Relaxed surfaces of ZrRu3B (Pm-3m)

Miller indices refer to the conventional cell with roughly a = 4.1 Å. A slab's termination, or an adsorbate's site, needn't be the most stable one. Unless it was free, the lattice is the bulk crystal's, which may come from another functional.

A (100) slab (2 B, 6 Ru and 2 Zr atoms), relaxed in r2SCAN with the first 5 atoms held:
10
Lattice="4.1034 0 0 0 4.1034 0 0 0 21.1551" pbc="T T F"
Ru 2.052 2.052 6.31
Zr 0 0 6.488
Ru 2.052 0 8.302
Ru 0 2.052 8.302
B 2.052 2.052 8.302
Zr 0 0 10.427
Ru 2.052 2.052 10.377
Ru 2.052 0 12.268
Ru 0 2.052 12.268
B 2.052 2.052 12.555

A (100) slab with CO added as an adsorbate (4 B, 1 C, 1 O, 12 Ru and 4 Zr atoms), relaxed in r2SCAN with the first 10 atoms held:
22
Lattice="4.1034 4.1034 0 -4.1034 4.1034 0 0 0 21.1551" pbc="T T F"
B -2.052 2.052 6.13
B 2.052 2.052 6.13
Ru 0 2.052 6.426
Ru -2.052 4.103 6.426
Ru 2.052 4.103 6.426
Ru 0 6.155 6.426
Zr 0 0 8.302
Ru -2.052 2.052 8.302
Ru 2.052 2.052 8.302
Zr 0 4.103 8.302
B -2.052 2.075 10.349
B 2.052 2.081 10.322
Ru 0.003 2.072 10.47
Ru -2.05 4.129 10.46
Ru 2.052 4.119 10.451
Ru -0.002 6.176 10.471
Zr -4.068 4.117 12.279
Zr -0.035 4.118 12.277
Ru -2.048 2.108 12.389
Ru 2.051 2.076 12.438
C 2.059 3.45 13.649
O 2.074 4.646 13.999

A (100) slab with CO added as an adsorbate (4 B, 1 C, 1 O, 12 Ru and 4 Zr atoms), relaxed in r2SCAN with the first 10 atoms held:
22
Lattice="4.1034 4.1034 0 -4.1034 4.1034 0 0 0 21.1551" pbc="T T F"
B -2.052 2.052 6.13
B 2.052 2.052 6.13
Ru 0 2.052 6.426
Ru -2.052 4.103 6.426
Ru 2.052 4.103 6.426
Ru 0 6.155 6.426
Zr 0 0 8.302
Ru -2.052 2.052 8.302
Ru 2.052 2.052 8.302
Zr 0 4.103 8.302
Ru 0.001 2.029 10.379
B -2.043 2.054 10.368
B 2.054 2.059 10.36
Ru -2.065 4.106 10.419
Ru 0.007 6.142 10.383
Ru 2.06 4.101 10.46
Zr 0.017 4.211 12.237
Zr -0.009 8.035 12.312
Ru 1.892 1.984 12.398
Ru -1.898 2.173 12.403
C 0.063 2.109 13.273
O -0.53 1.179 13.971

A (100) slab with CO added as an adsorbate (4 B, 1 C, 1 O, 12 Ru and 4 Zr atoms), relaxed in r2SCAN with the first 10 atoms held:
22
Lattice="4.1034 4.1034 0 -4.1034 4.1034 0 0 0 21.1551" pbc="T T F"
B -2.052 2.052 6.13
B 2.052 2.052 6.13
Ru 0 2.052 6.426
Ru -2.052 4.103 6.426
Ru 2.052 4.103 6.426
Ru 0 6.155 6.426
Zr 0 0 8.302
Ru -2.052 2.052 8.302
Ru 2.052 2.052 8.302
Zr 0 4.103 8.302
B -2.053 6.145 10.316
Ru 2.05 4.082 10.436
B 2.05 6.149 10.356
Ru 0.003 2.037 10.461
Ru -2.054 4.105 10.48
Ru -0.006 6.141 10.457
Zr -4.076 4.123 12.271
Zr -0.028 4.117 12.27
Ru 2.042 6.054 12.373
Ru 2.052 2.108 12.478
C -2.107 5.519 14.228
O -2.145 5.077 15.305
